Relaxed crystal structures

Mg4Te3Se (P-4m2), relaxed in r2SCAN:
{"group": "P-4m2", "cell": {"a": 4.491, "c": 12.593}, "sites": [["Mg", "2g", 0, 0.5, 0.1313], ["Mg", "2g", 0, 0.5, 0.6077], ["Te", "1a", 0, 0, 0], ["Te", "2f", 0.5, 0.5, 0.2621], ["Se", "1d", 0, 0, 0.5]]}

Mg4Te3Se (Pmn21), relaxed in r2SCAN:
{"group": "Pmn2_1", "cell": {"a": 8.972, "b": 7.769, "c": 7.292}, "sites": [["Se", "2a", 0, 0.8305, 0], ["Te", "2a", 0, 0.1609, 0.5003], ["Te", "4b", 0.2488, 0.3314, 0.0011], ["Mg", "2a", 0, 0.8285, 0.3552], ["Mg", "2a", 0, 0.1459, 0.8843], ["Mg", "4b", 0.262, 0.3259, 0.3851]]}
